Relaxed structures: HfNbInC

In HfNbInC, every In atom was replaced by Zn, Ga or Sn. Each began in the structure of HfNbInC, and the atoms and the lattice relaxed within its symmetry.

HfNbInC (P-3m1), relaxed in rVV10 (VASP):
{"group": "P-3m1", "cell": {"a": 3.276, "c": 14.735}, "sites": [["C", "1a", 0, 0, 0], ["C", "1b", 0, 0, 0.5], ["Hf", "2d", "1/3", "2/3", 0.085], ["In", "2d", "1/3", "2/3", 0.7442], ["Nb", "2d", "1/3", "2/3", 0.4201]]}

HfNbInC (P-3m1), relaxed in MS-PBEl (VASP):
{"group": "P-3m1", "cell": {"a": 3.237, "c": 14.604}, "sites": [["C", "1a", 0, 0, 0], ["C", "1b", 0, 0, 0.5], ["Hf", "2d", "1/3", "2/3", 0.0846], ["In", "2d", "1/3", "2/3", 0.7443], ["Nb", "2d", "1/3", "2/3", 0.4203]]}

HfNbInC (P-3m1), relaxed in HISS (our DFT code):
{"group": "P-3m1", "cell": {"a": 3.231, "c": 14.567}, "sites": [["C", "1a", 0, 0, 0], ["C", "1b", 0, 0, 0.5], ["Hf", "2d", "1/3", "2/3", 0.0849], ["In", "2d", "1/3", "2/3", 0.743], ["Nb", "2d", "1/3", "2/3", 0.4213]]}

HfNbInC (P-3m1), relaxed in optB88-vdW (CP2K):
{"group": "P-3m1", "cell": {"a": 3.257, "c": 14.634}, "sites": [["C", "1a", 0, 0, 0], ["C", "1b", 0, 0, 0.5], ["Hf", "2d", "1/3", "2/3", 0.0842], ["In", "2d", "1/3", "2/3", 0.7445], ["Nb", "2d", "1/3", "2/3", 0.4201]]}

HfNbZnC (P-3m1), relaxed in PBEsol (our DFT code):
{"group": "P-3m1", "cell": {"a": 3.181, "c": 13.78}, "sites": [["C", "1a", 0, 0, 0], ["C", "1b", 0, 0, 0.5], ["Hf", "2d", "1/3", "2/3", 0.0922], ["Nb", "2d", "1/3", "2/3", 0.4154], ["Zn", "2d", "1/3", "2/3", 0.7431]]}

HfNbZnC (P-3m1), relaxed in MS-PBEl (VASP):
{"group": "P-3m1", "cell": {"a": 3.195, "c": 13.899}, "sites": [["C", "1a", 0, 0, 0], ["C", "1b", 0, 0, 0.5], ["Hf", "2d", "1/3", "2/3", 0.0915], ["Nb", "2d", "1/3", "2/3", 0.4159], ["Zn", "2d", "1/3", "2/3", 0.7431]]}

HfNbZnC (P-3m1), relaxed in r2SCAN+SOC (our DFT code):
{"group": "P-3m1", "cell": {"a": 3.202, "c": 13.858}, "sites": [["C", "1a", 0, 0, 0], ["C", "1b", 0, 0, 0.5], ["Hf", "2d", "1/3", "2/3", 0.0921], ["Nb", "2d", "1/3", "2/3", 0.4152], ["Zn", "2d", "1/3", "2/3", 0.7438]]}

HfNbZnC (P-3m1), relaxed in HISS (our DFT code):
{"group": "P-3m1", "cell": {"a": 3.21, "c": 13.885}, "sites": [["C", "1a", 0, 0, 0], ["C", "1b", 0, 0, 0.5], ["Hf", "2d", "1/3", "2/3", 0.0909], ["Nb", "2d", "1/3", "2/3", 0.4195], ["Zn", "2d", "1/3", "2/3", 0.7417]]}

HfNbZnC (P-3m1), relaxed in HSE06 (our DFT code):
{"group": "P-3m1", "cell": {"a": 3.22, "c": 13.91}, "sites": [["C", "1a", 0, 0, 0], ["C", "1b", 0, 0, 0.5], ["Hf", "2d", "1/3", "2/3", 0.0907], ["Nb", "2d", "1/3", "2/3", 0.4195], ["Zn", "2d", "1/3", "2/3", 0.7416]]}

HfNbZnC (P-3m1), relaxed in optB88-vdW (CP2K):
{"group": "P-3m1", "cell": {"a": 3.214, "c": 13.914}, "sites": [["C", "1a", 0, 0, 0], ["C", "1b", 0, 0, 0.5], ["Hf", "2d", "1/3", "2/3", 0.0911], ["Nb", "2d", "1/3", "2/3", 0.4155], ["Zn", "2d", "1/3", "2/3", 0.7436]]}

HfNbGaC (P-3m1), relaxed in PBEsol (our DFT code):
{"group": "P-3m1", "cell": {"a": 3.184, "c": 13.684}, "sites": [["C", "1a", 0, 0, 0], ["C", "1b", 0, 0, 0.5], ["Ga", "2d", "1/3", "2/3", 0.7441], ["Hf", "2d", "1/3", "2/3", 0.0923], ["Nb", "2d", "1/3", "2/3", 0.4137]]}

HfNbGaC (P-3m1), relaxed in MS-PBEl (VASP):
{"group": "P-3m1", "cell": {"a": 3.197, "c": 13.772}, "sites": [["C", "1a", 0, 0, 0], ["C", "1b", 0, 0, 0.5], ["Ga", "2d", "1/3", "2/3", 0.7438], ["Hf", "2d", "1/3", "2/3", 0.0919], ["Nb", "2d", "1/3", "2/3", 0.414]]}

HfNbGaC (P-3m1), relaxed in r2SCAN+SOC (our DFT code):
{"group": "P-3m1", "cell": {"a": 3.207, "c": 13.733}, "sites": [["C", "1a", 0, 0, 0], ["C", "1b", 0, 0, 0.5], ["Ga", "2d", "1/3", "2/3", 0.7444], ["Hf", "2d", "1/3", "2/3", 0.0923], ["Nb", "2d", "1/3", "2/3", 0.4135]]}

HfNbGaC (P-3m1), relaxed in HISS (our DFT code):
{"group": "P-3m1", "cell": {"a": 3.188, "c": 13.735}, "sites": [["C", "1a", 0, 0, 0], ["C", "1b", 0, 0, 0.5], ["Ga", "2d", "1/3", "2/3", 0.743], ["Hf", "2d", "1/3", "2/3", 0.0922], ["Nb", "2d", "1/3", "2/3", 0.4143]]}

HfNbGaC (P-3m1), relaxed in HSE06 (our DFT code):
{"group": "P-3m1", "cell": {"a": 3.199, "c": 13.779}, "sites": [["C", "1a", 0, 0, 0], ["C", "1b", 0, 0, 0.5], ["Ga", "2d", "1/3", "2/3", 0.7429], ["Hf", "2d", "1/3", "2/3", 0.0921], ["Nb", "2d", "1/3", "2/3", 0.4147]]}

HfNbGaC (P-3m1), relaxed in optB88-vdW (CP2K):
{"group": "P-3m1", "cell": {"a": 3.218, "c": 13.762}, "sites": [["C", "1a", 0, 0, 0], ["C", "1b", 0, 0, 0.5], ["Ga", "2d", "1/3", "2/3", 0.7453], ["Hf", "2d", "1/3", "2/3", 0.0915], ["Nb", "2d", "1/3", "2/3", 0.4134]]}

HfNbSnC (P-3m1), relaxed in rVV10 (VASP):
{"group": "P-3m1", "cell": {"a": 3.331, "c": 14.217}, "sites": [["C", "1a", 0, 0, 0], ["C", "1b", 0, 0, 0.5], ["Hf", "2d", "1/3", "2/3", 0.0876], ["Nb", "2d", "1/3", "2/3", 0.4203], ["Sn", "2d", "1/3", "2/3", 0.7423]]}

HfNbSnC (P-3m1), relaxed in MS-PBEl (VASP):
{"group": "P-3m1", "cell": {"a": 3.286, "c": 14.073}, "sites": [["C", "1a", 0, 0, 0], ["C", "1b", 0, 0, 0.5], ["Hf", "2d", "1/3", "2/3", 0.0876], ["Nb", "2d", "1/3", "2/3", 0.4201], ["Sn", "2d", "1/3", "2/3", 0.7424]]}

HfNbSnC (P-3m1), relaxed in r2SCAN+SOC (our DFT code):
{"group": "P-3m1", "cell": {"a": 3.302, "c": 14.043}, "sites": [["C", "1a", 0, 0, 0], ["C", "1b", 0, 0, 0.5], ["Hf", "2d", "1/3", "2/3", 0.0878], ["Nb", "2d", "1/3", "2/3", 0.4202], ["Sn", "2d", "1/3", "2/3", 0.7425]]}

HfNbSnC (P-3m1), relaxed in HISS (our DFT code):
{"group": "P-3m1", "cell": {"a": 3.285, "c": 13.973}, "sites": [["C", "1a", 0, 0, 0], ["C", "1b", 0, 0, 0.5], ["Hf", "2d", "1/3", "2/3", 0.0883], ["Nb", "2d", "1/3", "2/3", 0.4211], ["Sn", "2d", "1/3", "2/3", 0.7413]]}

HfNbSnC (P-3m1), relaxed in HSE06 (our DFT code):
{"group": "P-3m1", "cell": {"a": 3.293, "c": 14.026}, "sites": [["C", "1a", 0, 0, 0], ["C", "1b", 0, 0, 0.5], ["Hf", "2d", "1/3", "2/3", 0.0881], ["Nb", "2d", "1/3", "2/3", 0.421], ["Sn", "2d", "1/3", "2/3", 0.7413]]}

HfNbSnC (P-3m1), relaxed in optB88-vdW (CP2K):
{"group": "P-3m1", "cell": {"a": 3.324, "c": 14.134}, "sites": [["C", "1a", 0, 0, 0], ["C", "1b", 0, 0, 0.5], ["Hf", "2d", "1/3", "2/3", 0.0862], ["Nb", "2d", "1/3", "2/3", 0.4209], ["Sn", "2d", "1/3", "2/3", 0.7427]]}
